Relaxed surfaces of BaTiN2 (P4/nmm)

Miller indices refer to the conventional cell with roughly a = 4.0 Å, c = 8.1 Å. A slab's termination, or an adsorbate's site, needn't be the most stable one. Unless it was free, the lattice is the bulk crystal's, which may come from another functional.

A (001) slab (6 Ba, 12 N and 6 Ti atoms), relaxed in r2SCAN with the first 8 atoms held:
24
Lattice="3.9854 0 0 0 3.9854 0 0 0 37.2025" pbc="T T F"
Ba 0.996 0.996 15.941
N 2.989 2.989 16.151
Ti 2.989 2.989 17.963
N 2.989 0.996 18.601
N 0.996 2.989 18.601
Ti 0.996 0.996 19.239
N 0.996 0.996 21.051
Ba 2.989 2.989 21.261
Ba 0.996 0.996 7.876
N 2.989 2.989 8.124
Ti 2.989 2.989 9.925
N 2.989 0.996 10.562
N 0.996 2.989 10.562
Ti 0.996 0.996 11.199
N 0.996 0.996 13.012
Ba 2.989 2.989 13.219
Ba 0.996 0.996 23.983
N 2.989 2.989 24.191
Ti 2.989 2.989 26.003
N 2.989 0.996 26.641
N 0.996 2.989 26.641
Ti 0.996 0.996 27.277
N 0.996 0.996 29.079
Ba 2.989 2.989 29.327
